Relaxed structures: P63cm YInO3(10-10) on I-4 Cu2ZnGeTe4(100)

1 cell of YInO3(10-10) on 1 of Cu2ZnGeTe4(100), with [1-210] along [010]; the film is strained by −2.7% and −4.5% in the plane and +4.0% along its normal. The learned potential PET-MAD placed the film on the substrate, for up to three pairs of terminations. DFT then relaxed up to 6 Å on each side of the interface, with the rest of the substrate held and the rest of the film rigid, and the same atoms of each slab alone.

The interface (16 Cu, 8 Ge, 24 In, 72 O, 32 Te, 24 Y and 8 Zn atoms), relaxed in r2SCAN+rVV10:
184
Lattice="5.9938 0 0 0 11.93 0 0 0 60.48" pbc="T T F"
Te 0.993 11.089 7.179
Te 4.999 1.145 7.384
Ge 0.539 3.12 8.607
Zn 2.905 0.108 8.833
Cu 0.443 9.621 9.1
Cu 3.014 5.899 9.613
Te 4.635 4.226 10.251
Te 1.389 7.577 10.251
Te 4.413 10.474 10.334
Te 1.523 1.527 10.499
Zn 5.919 5.911 11.811
Cu 5.96 11.893 11.804
Cu 3.034 3.007 11.889
Ge 2.985 8.943 11.881
Te 4.501 1.475 13.282
Te 1.432 10.455 13.343
Te 1.565 4.49 13.354
Te 4.489 7.44 13.415
Zn 2.997 0 14.847
Ge 0 2.983 14.847
Cu 2.997 5.965 14.847
Cu 0 8.947 14.847
Te 4.429 4.49 16.339
Te 1.504 7.44 16.279
Te 1.493 1.475 16.412
Te 4.562 10.455 16.351
Cu 0 0 17.844
Cu 2.997 2.983 17.844
Zn 0 5.965 17.844
Ge 2.997 8.947 17.844
Te 4.501 1.475 19.276
Te 1.565 4.49 19.348
Te 1.432 10.455 19.336
Te 4.489 7.44 19.409
Zn 2.997 0 20.841
Ge 0 2.983 20.841
Cu 2.997 5.965 20.841
Cu 0 8.947 20.841
Te 4.429 4.49 22.333
Te 1.504 7.44 22.273
Te 4.562 10.455 22.345
Te 1.493 1.475 22.405
Cu 0 0 23.838
Cu 2.997 2.983 23.838
Zn 0 5.965 23.838
Ge 2.997 8.947 23.838
Te 4.501 1.475 25.27
Te 1.565 4.49 25.342
Te 1.432 10.455 25.33
Te 4.489 7.44 25.402
Cu 5.905 8.992 26.819
Zn 3.076 11.912 26.771
Ge 0.013 2.898 26.853
Cu 2.947 6.008 26.884
Te 1.447 7.556 28.269
Te 1.419 1.2 28.389
Te 4.611 4.559 28.424
Te 4.633 10.609 28.356
Cu 2.613 3.286 29.068
Ge 2.407 9.713 29.554
Cu 0.476 11.31 30.174
Zn 0.224 6.778 30.473
Te 0.75 4.109 30.631
Te 4.043 8.179 30.97
O 0.248 11.569 32.168
O 4.117 1.437 32.344
In 4.412 3.404 32.343
O 2.203 3.833 32.312
O 0.695 7.34 32.296
In 0.272 9.433 32.354
Y 2.443 0.124 32.589
Y 2.48 6.152 32.736
O 4.504 5.364 32.829
O 2.245 9.852 32.753
Y 5.407 0.674 34.224
O 1.625 1.301 34.274
O 5.357 2.984 34.293
In 1.43 3.357 34.282
O 5.505 9.002 34.312
In 3.408 9.336 34.339
O 1.297 5.415 34.424
Y 5.454 6.628 34.373
O 3.624 11.417 34.368
O 3.245 7.284 34.47
O 0.326 11.421 36.004
O 4.583 5.423 36.086
Y 2.467 0.211 36.225
In 4.462 3.368 36.185
O 2.357 3.658 36.181
In 0.451 9.367 36.183
O 2.537 9.701 36.234
Y 2.443 6.151 36.275
O 4.4 1.34 36.368
O 0.516 7.326 36.396
O 1.401 1.348 37.921
O 3.516 7.313 37.92
Y 5.468 0.196 38.094
In 1.46 3.379 38.093
O 5.368 3.706 38.09
Y 5.442 6.161 38.094
In 3.457 9.343 38.093
O 5.543 9.671 38.091
O 1.583 5.428 38.256
O 3.333 11.392 38.257
Y 2.457 0.656 39.976
O 4.668 1.352 39.978
O 2.37 3.019 39.977
In 4.457 3.386 39.975
O 4.321 5.434 39.976
Y 2.459 6.621 39.976
O 0.249 7.317 39.977
O 2.544 8.985 39.975
In 0.458 9.352 39.976
O 0.595 11.4 39.977
O 1.583 5.428 41.697
O 3.333 11.393 41.697
Y 5.468 0.196 41.86
In 1.459 3.379 41.86
O 5.367 3.706 41.861
Y 5.442 6.162 41.859
In 3.456 9.344 41.859
O 5.542 9.67 41.863
O 1.4 1.348 42.035
O 3.516 7.313 42.032
O 4.398 1.348 43.571
O 0.519 7.313 43.571
Y 2.471 0.196 43.744
In 4.457 3.379 43.743
O 2.372 3.706 43.74
Y 2.445 6.161 43.744
In 0.46 9.343 43.743
O 2.546 9.671 43.741
O 4.58 5.428 43.906
O 0.336 11.392 43.908
Y 5.453 0.656 45.627
O 1.671 1.352 45.628
O 5.367 3.019 45.628
In 1.46 3.386 45.626
O 1.324 5.434 45.626
Y 5.456 6.621 45.627
O 3.246 7.317 45.627
O 5.541 8.985 45.626
In 3.455 9.352 45.627
O 3.592 11.4 45.628
O 4.58 5.428 47.347
O 0.336 11.393 47.347
Y 2.471 0.196 47.511
In 4.456 3.379 47.511
O 2.37 3.706 47.512
Y 2.446 6.162 47.51
In 0.459 9.344 47.51
O 2.545 9.67 47.513
O 4.397 1.348 47.685
O 0.519 7.313 47.683
O 1.414 1.342 49.207
O 3.505 7.307 49.207
Y 5.479 0.203 49.357
In 1.441 3.375 49.386
O 5.339 3.695 49.414
Y 5.432 6.169 49.358
In 3.476 9.34 49.386
O 5.573 9.659 49.415
O 1.57 5.432 49.56
O 3.348 11.397 49.562
O 4.284 5.455 51.209
O 0.635 11.419 51.209
Y 2.484 0.652 51.316
O 4.679 1.323 51.285
O 2.347 2.998 51.263
In 4.414 3.376 51.317
Y 2.433 6.617 51.315
O 0.241 7.287 51.286
O 2.57 8.962 51.262
In 0.503 9.341 51.318
Y 5.544 0.124 52.967
O 1.527 5.404 53.026
Y 5.37 6.09 52.967
O 3.394 11.37 53.026
In 1.257 3.41 53.088
In 3.664 9.376 53.087
O 5.183 3.817 53.205
O 5.734 9.783 53.208
O 1.26 1.427 53.312
O 3.661 7.394 53.311

The strained slab of P63cm YInO3(10-10) alone (24 In, 72 O and 24 Y atoms), relaxed in r2SCAN+rVV10:
120
Lattice="5.9938 0 0 0 11.93 0 0 0 34.56" pbc="T T F"
O 4.252 1.418 6.778
O 0.673 7.383 6.777
O 2.2 3.815 6.876
O 2.726 9.78 6.876
In 4.26 3.402 6.99
In 0.665 9.367 6.99
Y 2.546 0.12 7.113
O 4.526 5.399 7.07
Y 2.379 6.085 7.113
O 0.399 11.364 7.071
Y 5.482 0.64 8.766
O 1.684 1.314 8.799
O 5.344 2.989 8.814
In 1.417 3.369 8.758
Y 5.436 6.605 8.766
O 3.24 7.279 8.798
O 5.575 8.954 8.813
In 3.508 9.335 8.758
O 1.291 5.446 8.876
O 3.633 11.411 8.876
O 4.571 5.427 10.523
O 0.353 11.392 10.524
Y 2.483 0.203 10.722
In 4.44 3.368 10.691
O 2.343 3.687 10.661
Y 2.441 6.168 10.722
In 0.484 9.333 10.692
O 2.581 9.652 10.661
O 4.411 1.334 10.877
O 0.512 7.299 10.877
O 1.404 1.341 12.398
O 3.519 7.306 12.398
Y 5.471 0.189 12.571
In 1.464 3.372 12.57
O 5.372 3.699 12.567
Y 5.445 6.154 12.571
In 3.46 9.336 12.57
O 5.546 9.664 12.568
O 1.586 5.421 12.733
O 3.336 11.386 12.735
Y 2.46 0.649 14.454
O 4.671 1.345 14.455
O 2.373 3.013 14.455
In 4.46 3.379 14.453
O 4.324 5.427 14.453
Y 2.462 6.614 14.454
O 0.252 7.31 14.454
O 2.547 8.979 14.453
In 0.461 9.345 14.454
O 0.598 11.393 14.455
O 1.586 5.421 16.174
O 3.336 11.386 16.174
Y 5.472 0.189 16.338
In 1.462 3.373 16.338
O 5.37 3.699 16.339
Y 5.446 6.155 16.337
In 3.459 9.337 16.337
O 5.545 9.664 16.34
O 1.403 1.341 16.512
O 3.519 7.307 16.51
O 4.401 1.341 18.048
O 0.522 7.306 18.048
Y 2.474 0.189 18.221
In 4.46 3.372 18.221
O 2.375 3.699 18.218
Y 2.449 6.154 18.222
In 0.463 9.336 18.221
O 2.549 9.664 18.219
O 4.583 5.421 18.384
O 0.34 11.386 18.385
Y 5.457 0.649 20.104
O 1.675 1.345 20.105
O 5.37 3.013 20.105
In 1.463 3.379 20.104
O 1.327 5.427 20.104
Y 5.459 6.614 20.104
O 3.249 7.31 20.105
O 5.544 8.979 20.103
In 3.458 9.345 20.104
O 3.595 11.393 20.105
O 4.583 5.421 21.824
O 0.339 11.386 21.825
Y 2.475 0.189 21.988
In 4.459 3.373 21.988
O 2.374 3.699 21.989
Y 2.449 6.155 21.987
In 0.462 9.337 21.987
O 2.548 9.664 21.991
O 4.4 1.341 22.162
O 0.523 7.307 22.16
O 1.417 1.335 23.684
O 3.508 7.3 23.684
Y 5.482 0.196 23.835
Y 5.435 6.162 23.835
In 1.444 3.369 23.863
O 5.342 3.688 23.892
In 3.479 9.333 23.864
O 5.576 9.652 23.893
O 1.573 5.425 24.038
O 3.351 11.39 24.039
O 2.35 2.991 25.74
O 4.287 5.448 25.687
O 2.573 8.956 25.74
O 0.638 11.412 25.686
Y 2.487 0.645 25.794
O 4.682 1.316 25.763
In 4.417 3.37 25.795
Y 2.437 6.61 25.793
O 0.244 7.28 25.764
In 0.506 9.335 25.795
Y 5.548 0.118 27.445
Y 5.373 6.083 27.445
O 1.53 5.398 27.504
O 3.397 11.363 27.503
In 1.26 3.403 27.566
In 3.668 9.369 27.564
O 5.187 3.811 27.682
O 5.737 9.777 27.685
O 1.263 1.421 27.789
O 3.664 7.387 27.788

The interface (16 Cu, 8 Ge, 24 In, 72 O, 32 Te, 24 Y and 8 Zn atoms), relaxed in r2SCAN+rVV10:
184
Lattice="5.9938 0 0 0 11.93 0 0 0 60.48" pbc="T T F"
Te 0.993 11.089 7.173
Te 4.999 1.145 7.378
Ge 0.539 3.12 8.601
Zn 2.905 0.108 8.826
Cu 0.443 9.621 9.094
Cu 3.014 5.899 9.607
Te 4.635 4.226 10.245
Te 1.389 7.577 10.244
Te 4.413 10.474 10.327
Te 1.523 1.527 10.492
Zn 5.919 5.911 11.805
Cu 5.96 11.893 11.797
Cu 3.034 3.007 11.883
Ge 2.985 8.943 11.875
Te 4.501 1.475 13.276
Te 1.565 4.49 13.348
Te 1.432 10.455 13.336
Te 4.489 7.44 13.408
Zn 2.997 0 14.841
Ge 0 2.983 14.841
Cu 2.997 5.965 14.841
Cu 0 8.947 14.841
Te 4.429 4.49 16.333
Te 1.504 7.44 16.273
Te 4.562 10.455 16.345
Te 1.493 1.475 16.405
Cu 0 0 17.837
Cu 2.997 2.983 17.837
Zn 0 5.965 17.837
Ge 2.997 8.947 17.837
Te 4.501 1.475 19.269
Te 1.565 4.49 19.342
Te 1.432 10.455 19.33
Te 4.489 7.44 19.402
Zn 2.997 0 20.834
Ge 0 2.983 20.834
Cu 2.997 5.965 20.834
Cu 0 8.947 20.834
Te 4.429 4.49 22.327
Te 1.504 7.44 22.266
Te 4.562 10.455 22.339
Te 1.493 1.475 22.399
Cu 0 0 23.831
Cu 2.997 2.983 23.831
Zn 0 5.965 23.831
Ge 2.997 8.947 23.831
Te 4.501 1.475 25.263
Te 1.565 4.49 25.335
Te 1.432 10.455 25.324
Te 4.489 7.44 25.396
Ge 0.014 2.894 26.846
Cu 5.909 8.987 26.813
Zn 3.075 11.913 26.765
Cu 2.943 6.011 26.877
Te 1.445 7.55 28.269
Te 4.637 10.608 28.341
Te 1.421 1.201 28.387
Te 4.609 4.551 28.417
Cu 2.602 3.296 29.07
Ge 2.418 9.707 29.542
Cu 0.48 11.298 30.161
Zn 0.23 6.777 30.49
Te 0.731 4.119 30.621
Te 4.051 8.171 30.955
O 0.225 11.556 32.149
O 2.188 3.878 32.338
O 0.703 7.339 32.328
In 0.3 9.436 32.343
O 4.111 1.437 32.388
In 4.389 3.409 32.354
Y 2.409 0.145 32.599
Y 2.502 6.158 32.749
O 2.282 9.889 32.739
O 4.536 5.373 32.808
Y 5.384 0.702 34.245
O 1.539 1.37 34.157
O 5.321 3.048 34.306
In 1.388 3.436 34.293
O 3.319 7.355 34.339
O 5.52 9.093 34.304
Y 5.455 6.648 34.369
In 3.425 9.426 34.353
O 3.53 11.495 34.525
O 1.374 5.478 34.576
O 0.478 11.487 36.011
O 4.405 5.496 36.087
Y 2.425 0.669 36.235
O 2.323 3.123 36.18
In 4.43 3.459 36.197
O 2.522 9.132 36.245
In 0.439 9.454 36.189
Y 2.456 6.641 36.295
O 4.556 1.411 36.377
O 0.326 7.396 36.399
Y 5.444 0.232 38.105
O 1.312 1.419 38.105
In 1.448 3.467 38.104
O 5.355 3.834 38.106
O 1.659 5.501 38.106
Y 5.441 6.198 38.105
O 3.58 7.384 38.106
In 3.443 9.431 38.105
O 5.529 9.798 38.104
O 3.234 11.466 38.105
O 4.568 1.425 39.825
O 0.324 7.391 39.825
Y 2.434 0.692 39.988
O 2.358 3.147 39.99
In 4.444 3.474 39.989
Y 2.459 6.658 39.989
O 2.533 9.113 39.992
In 0.447 9.44 39.988
O 4.385 5.505 40.163
O 0.507 11.47 40.161
O 1.389 5.505 41.7
O 3.504 11.47 41.7
Y 5.43 0.692 41.873
O 5.356 3.147 41.869
In 1.448 3.474 41.872
Y 5.456 6.657 41.873
O 5.531 9.112 41.87
In 3.445 9.44 41.872
O 1.571 1.425 42.035
O 3.321 7.391 42.036
Y 2.447 0.232 43.755
O 4.309 1.419 43.755
In 4.444 3.467 43.755
O 2.358 3.834 43.756
O 4.656 5.501 43.757
Y 2.445 6.198 43.755
O 0.583 7.384 43.756
In 0.446 9.431 43.755
O 2.532 9.798 43.754
O 0.237 11.466 43.756
O 1.571 1.425 45.476
O 3.321 7.391 45.476
Y 5.431 0.692 45.638
O 5.355 3.147 45.64
In 1.447 3.474 45.639
Y 5.456 6.658 45.639
O 5.53 9.113 45.642
In 3.444 9.44 45.638
O 1.388 5.505 45.814
O 3.504 11.47 45.812
O 0.507 11.47 47.35
O 4.386 5.505 47.35
Y 2.433 0.692 47.523
O 2.36 3.147 47.519
In 4.445 3.474 47.522
Y 2.459 6.657 47.523
O 2.534 9.112 47.52
In 0.448 9.44 47.522
O 4.568 1.425 47.686
O 0.324 7.391 47.687
Y 5.449 0.232 49.374
O 1.321 1.413 49.409
In 1.422 3.471 49.392
O 5.319 3.846 49.434
O 1.654 5.507 49.398
Y 5.437 6.197 49.374
O 3.572 7.378 49.41
In 3.47 9.435 49.393
O 5.567 9.812 49.433
O 3.24 11.472 49.398
O 4.551 1.429 51.074
O 0.343 7.395 51.073
Y 2.437 0.696 51.319
O 2.328 3.164 51.267
In 4.391 3.508 51.338
Y 2.458 6.662 51.32
O 2.566 9.131 51.27
In 0.503 9.473 51.336
O 4.394 5.563 51.457
O 0.501 11.527 51.455
Y 5.428 0.79 52.977
O 1.261 5.471 53.021
Y 5.463 6.757 52.976
O 3.634 11.435 53.023
In 1.256 3.484 53.107
In 3.642 9.448 53.108
O 5.18 3.057 53.209
O 5.715 9.023 53.209
O 1.525 1.494 53.315
O 3.372 7.459 53.318

The strained slab of P63cm YInO3(10-10) alone (24 In, 72 O and 24 Y atoms), relaxed in r2SCAN+rVV10:
120
Lattice="5.9938 0 0 0 11.93 0 0 0 34.56" pbc="T T F"
O 4.227 1.416 6.803
O 0.686 7.381 6.802
O 2.186 3.859 6.872
O 2.727 9.825 6.872
In 4.242 3.405 6.977
O 4.557 5.393 7.034
In 0.67 9.37 6.976
O 0.356 11.357 7.034
Y 2.508 0.126 7.112
Y 2.405 6.091 7.112
Y 5.461 0.65 8.747
O 1.598 1.369 8.652
In 1.388 3.436 8.748
Y 5.445 6.615 8.747
O 3.314 7.334 8.652
In 3.524 9.401 8.748
O 5.32 3.048 8.8
O 5.586 9.013 8.799
O 1.372 5.496 8.995
O 3.54 11.461 8.996
O 4.401 5.483 10.498
O 0.51 11.448 10.499
O 2.33 3.126 10.643
O 2.582 9.09 10.643
Y 2.443 0.665 10.707
In 4.428 3.444 10.678
Y 2.468 6.629 10.707
In 0.483 9.409 10.677
O 4.57 1.391 10.853
O 0.342 7.355 10.853
Y 5.453 0.213 12.557
O 1.321 1.4 12.557
In 1.457 3.448 12.556
O 5.364 3.815 12.558
O 1.669 5.482 12.558
Y 5.451 6.179 12.557
O 3.589 7.364 12.558
In 3.452 9.412 12.557
O 5.538 9.779 12.556
O 3.243 11.447 12.557
O 4.577 1.406 14.277
O 0.333 7.372 14.277
Y 2.443 0.673 14.44
O 2.368 3.128 14.442
In 4.454 3.455 14.441
Y 2.469 6.639 14.441
O 2.542 9.094 14.444
In 0.456 9.421 14.44
O 4.394 5.486 14.615
O 0.517 11.451 14.613
O 1.398 5.486 16.152
O 3.514 11.451 16.152
Y 5.439 0.673 16.325
O 5.366 3.128 16.321
In 1.458 3.455 16.324
Y 5.465 6.638 16.325
O 5.54 9.093 16.322
In 3.454 9.421 16.324
O 1.58 1.406 16.487
O 3.331 7.372 16.489
Y 2.456 0.213 18.207
O 4.318 1.4 18.207
In 4.454 3.448 18.207
O 2.367 3.815 18.209
O 4.666 5.482 18.209
Y 2.454 6.179 18.208
O 0.592 7.364 18.208
In 0.456 9.412 18.207
O 2.542 9.779 18.206
O 0.246 11.447 18.208
O 1.58 1.406 19.928
O 3.33 7.372 19.928
Y 5.44 0.673 20.091
O 5.365 3.128 20.092
In 1.457 3.455 20.091
Y 5.466 6.639 20.091
O 5.539 9.094 20.094
In 3.453 9.421 20.09
O 1.397 5.486 20.266
O 3.514 11.451 20.264
O 4.395 5.486 21.802
O 0.517 11.451 21.802
Y 2.443 0.673 21.976
O 2.369 3.128 21.972
In 4.455 3.455 21.974
Y 2.469 6.638 21.975
O 2.544 9.093 21.973
In 0.457 9.421 21.974
O 4.577 1.406 22.138
O 0.334 7.372 22.139
Y 5.459 0.213 23.826
In 1.432 3.452 23.844
Y 5.447 6.178 23.826
In 3.479 9.416 23.845
O 1.331 1.394 23.861
O 5.329 3.827 23.886
O 1.664 5.488 23.85
O 3.582 7.359 23.862
O 5.577 9.793 23.886
O 3.249 11.453 23.85
O 4.56 1.41 25.526
O 0.352 7.376 25.525
O 2.338 3.145 25.719
O 2.575 9.112 25.722
Y 2.446 0.676 25.771
In 4.4 3.489 25.79
Y 2.467 6.643 25.772
In 0.512 9.454 25.788
O 4.403 5.544 25.909
O 0.51 11.508 25.907
Y 5.437 0.771 27.429
Y 5.473 6.738 27.428
O 1.271 5.452 27.473
O 3.644 11.416 27.476
In 1.266 3.465 27.559
In 3.652 9.429 27.56
O 5.19 3.038 27.661
O 5.725 9.004 27.661
O 1.534 1.474 27.767
O 3.382 7.44 27.77

The interface (16 Cu, 8 Ge, 24 In, 72 O, 32 Te, 24 Y and 8 Zn atoms), relaxed in r2SCAN+rVV10:
184
Lattice="5.9938 0 0 0 11.93 0 0 0 60.48" pbc="T T F"
Te 0.993 11.089 7.106
Te 4.999 1.145 7.311
Ge 0.539 3.12 8.534
Zn 2.905 0.108 8.76
Cu 0.443 9.621 9.027
Cu 3.014 5.899 9.54
Te 4.635 4.226 10.178
Te 1.389 7.577 10.177
Te 4.413 10.474 10.26
Te 1.523 1.527 10.425
Zn 5.919 5.911 11.738
Cu 5.96 11.893 11.731
Cu 3.034 3.007 11.816
Ge 2.985 8.943 11.808
Te 4.501 1.475 13.209
Te 1.565 4.49 13.281
Te 4.489 7.44 13.342
Te 1.432 10.455 13.269
Zn 2.997 0 14.774
Ge 0 2.983 14.774
Cu 2.997 5.965 14.774
Cu 0 8.947 14.774
Te 1.504 7.44 16.206
Te 1.493 1.475 16.338
Te 4.429 4.49 16.266
Te 4.562 10.455 16.278
Cu 0 0 17.77
Cu 2.997 2.983 17.77
Zn 0 5.965 17.77
Ge 2.997 8.947 17.77
Te 4.501 1.475 19.203
Te 1.565 4.49 19.275
Te 4.489 7.44 19.335
Te 1.432 10.455 19.263
Zn 2.997 0 20.767
Ge 0 2.983 20.767
Cu 2.997 5.965 20.767
Cu 0 8.947 20.767
Te 1.504 7.44 22.199
Te 1.493 1.475 22.332
Te 4.429 4.49 22.26
Te 4.562 10.455 22.272
Cu 0 0 23.764
Cu 2.997 2.983 23.764
Zn 0 5.965 23.764
Ge 2.997 8.947 23.764
Te 4.501 1.475 25.196
Te 1.565 4.49 25.269
Te 4.489 7.44 25.329
Te 1.432 10.455 25.257
Cu 5.925 8.977 26.728
Zn 3.083 11.906 26.718
Ge 0.032 2.891 26.794
Cu 2.987 5.96 26.796
Te 1.492 7.54 28.14
Te 1.405 1.179 28.342
Te 4.63 10.556 28.277
Te 4.517 4.504 28.369
Cu 2.504 3.289 29.122
Ge 2.437 9.663 29.535
Zn 5.796 6.552 29.842
Cu 0.469 11.223 30.098
Te 0.721 4.078 30.755
Te 4.05 8.096 30.971
O 0.137 11.473 32.031
O 2.016 3.874 32.428
In 4.262 3.408 32.477
In 0.213 9.38 32.455
O 4.314 5.41 32.584
Y 2.217 0.163 32.674
O 3.987 1.454 32.734
O 2.251 9.867 32.676
Y 2.307 6.252 32.822
O 0.499 7.413 32.982
O 1.165 1.346 34.193
Y 5.201 0.316 34.404
In 1.251 3.379 34.405
O 5.179 3.654 34.44
O 3.376 7.345 34.399
In 3.258 9.399 34.403
O 5.337 9.851 34.365
Y 5.291 6.19 34.468
O 3.127 11.487 34.631
O 1.435 5.412 34.694
Y 2.25 0.671 36.349
O 4.467 1.377 36.321
O 2.154 3.006 36.292
In 4.248 3.415 36.317
O 4.14 5.464 36.345
O 0.068 7.374 36.345
O 2.351 9.056 36.313
In 0.252 9.414 36.258
O 0.37 11.469 36.295
Y 2.289 6.685 36.373
O 1.396 5.472 38.036
O 3.146 11.437 38.037
Y 5.281 0.239 38.2
In 1.272 3.423 38.2
O 5.18 3.75 38.201
Y 5.255 6.205 38.199
In 3.268 9.387 38.199
O 5.355 9.714 38.203
O 1.213 1.392 38.374
O 3.329 7.357 38.372
O 4.21 1.392 39.911
O 0.332 7.357 39.911
Y 2.284 0.24 40.084
In 4.27 3.423 40.083
O 2.184 3.75 40.08
Y 2.258 6.205 40.084
In 0.273 9.387 40.083
O 2.359 9.715 40.081
O 4.393 5.472 40.246
O 0.149 11.436 40.248
Y 5.266 0.699 41.967
O 1.484 1.396 41.968
O 5.179 3.063 41.968
In 1.272 3.43 41.966
O 1.137 5.478 41.966
Y 5.269 6.665 41.967
O 3.058 7.361 41.967
O 5.354 9.029 41.965
In 3.268 9.396 41.967
O 3.405 11.444 41.968
O 4.393 5.472 43.687
O 0.149 11.437 43.687
Y 2.258 6.205 43.85
In 0.272 9.387 43.849
Y 2.284 0.239 43.851
In 4.269 3.423 43.851
O 2.183 3.75 43.852
O 2.358 9.714 43.853
O 4.21 1.392 44.025
O 0.332 7.357 44.023
O 1.213 1.392 45.561
O 3.329 7.357 45.561
Y 5.281 0.24 45.734
In 1.273 3.423 45.734
O 5.181 3.75 45.731
Y 5.255 6.205 45.734
In 3.269 9.387 45.733
O 5.356 9.715 45.732
O 1.396 5.472 45.897
O 3.146 11.436 45.898
Y 2.269 0.699 47.617
O 4.481 1.396 47.618
O 2.182 3.063 47.618
In 4.269 3.43 47.616
O 4.134 5.478 47.617
Y 2.272 6.665 47.617
O 0.062 7.361 47.617
O 2.357 9.029 47.616
In 0.271 9.396 47.617
O 0.408 11.444 47.618
O 1.39 5.485 49.323
O 3.152 11.45 49.324
Y 5.282 0.241 49.469
In 1.248 3.433 49.494
O 5.143 3.751 49.528
Y 5.255 6.207 49.468
In 3.292 9.398 49.493
O 5.392 9.715 49.529
O 1.218 1.395 49.68
O 3.324 7.361 49.677
O 4.186 1.378 51.185
O 0.358 7.343 51.185
Y 2.263 0.255 51.428
In 4.203 3.439 51.422
O 2.145 3.826 51.369
Y 2.28 6.222 51.427
In 0.339 9.403 51.423
O 2.4 9.79 51.371
O 4.411 5.504 51.526
O 0.133 11.469 51.528
Y 5.215 0.79 53.063
Y 5.324 6.752 53.064
O 1.372 1.485 53.151
In 1.055 3.471 53.194
O 3.172 7.451 53.152
In 3.49 9.435 53.194
O 4.986 3.021 53.306
O 5.553 8.982 53.306
O 1.056 5.458 53.382
O 3.494 11.421 53.382

The strained slab of P63cm YInO3(10-10) alone (24 In, 72 O and 24 Y atoms), relaxed in r2SCAN+rVV10:
120
Lattice="5.9938 0 0 0 11.93 0 0 0 34.56" pbc="T T F"
O 4.35 5.41 6.801
O 0.199 11.375 6.802
O 2.019 3.844 6.901
O 2.531 9.81 6.901
In 4.084 3.416 6.998
In 0.465 9.382 6.998
Y 2.289 0.147 7.132
O 4.078 1.428 7.103
Y 2.26 6.112 7.132
O 0.471 7.393 7.103
O 1.224 1.33 8.658
O 3.325 7.295 8.657
Y 5.281 0.238 8.79
In 1.221 3.386 8.766
O 5.15 3.723 8.836
Y 5.262 6.203 8.789
In 3.328 9.351 8.765
O 5.393 9.688 8.836
O 1.38 5.465 9.036
O 3.169 11.43 9.037
Y 2.268 0.693 10.734
O 4.479 1.383 10.714
O 2.147 3.045 10.671
In 4.245 3.422 10.712
O 4.145 5.481 10.697
Y 2.281 6.658 10.733
O 0.07 7.349 10.714
O 2.401 9.01 10.67
In 0.303 9.387 10.712
O 0.405 11.446 10.699
O 1.399 5.47 12.422
O 3.149 11.435 12.422
Y 5.285 0.238 12.585
In 1.276 3.422 12.585
O 5.184 3.748 12.586
Y 5.259 6.204 12.584
In 3.272 9.386 12.584
O 5.358 9.713 12.588
O 1.216 1.391 12.76
O 3.333 7.356 12.757
O 4.214 1.391 14.296
O 0.336 7.356 14.296
Y 2.288 0.239 14.469
In 4.274 3.421 14.468
O 2.188 3.748 14.465
Y 2.262 6.204 14.469
In 0.276 9.386 14.468
O 2.363 9.714 14.466
O 4.396 5.47 14.631
O 0.153 11.435 14.633
Y 5.27 0.698 16.352
O 1.488 1.395 16.353
O 5.183 3.062 16.353
In 1.276 3.428 16.351
O 1.14 5.477 16.352
Y 5.272 6.663 16.352
O 3.062 7.36 16.352
O 5.357 9.028 16.351
In 3.272 9.395 16.352
O 3.408 11.442 16.353
O 4.396 5.47 18.072
O 0.152 11.435 18.072
Y 2.288 0.238 18.236
In 4.272 3.422 18.236
O 2.187 3.748 18.237
Y 2.262 6.204 18.235
In 0.275 9.386 18.235
O 2.361 9.713 18.238
O 4.213 1.391 18.41
O 0.336 7.356 18.408
O 1.217 1.391 19.947
O 3.333 7.356 19.946
Y 5.285 0.239 20.119
In 1.277 3.421 20.119
O 5.185 3.748 20.116
Y 5.258 6.204 20.12
In 3.273 9.386 20.119
O 5.359 9.714 20.117
O 1.399 5.47 20.282
O 3.15 11.435 20.283
Y 2.273 0.698 22.002
O 4.485 1.395 22.003
O 2.186 3.062 22.003
In 4.273 3.428 22.002
O 4.137 5.477 22.002
Y 2.276 6.663 22.002
O 0.065 7.36 22.003
O 2.361 9.028 22.001
In 0.275 9.395 22.002
O 0.411 11.442 22.003
O 1.393 5.483 23.708
O 3.156 11.449 23.709
Y 5.285 0.24 23.854
In 1.252 3.432 23.879
O 5.147 3.75 23.913
Y 5.258 6.206 23.853
In 3.296 9.397 23.878
O 5.396 9.714 23.914
O 1.222 1.394 24.065
O 3.328 7.359 24.062
O 4.19 1.377 25.57
O 0.362 7.341 25.57
Y 2.267 0.254 25.813
In 4.207 3.438 25.807
O 2.148 3.825 25.754
Y 2.284 6.221 25.812
In 0.343 9.402 25.808
O 2.403 9.789 25.756
O 4.415 5.503 25.911
O 0.136 11.468 25.913
Y 5.218 0.788 27.448
Y 5.328 6.751 27.449
O 1.376 1.484 27.536
O 3.176 7.45 27.537
In 1.058 3.47 27.579
In 3.494 9.433 27.579
O 4.99 3.019 27.691
O 5.556 8.981 27.691
O 1.059 5.456 27.767
O 3.498 11.419 27.767
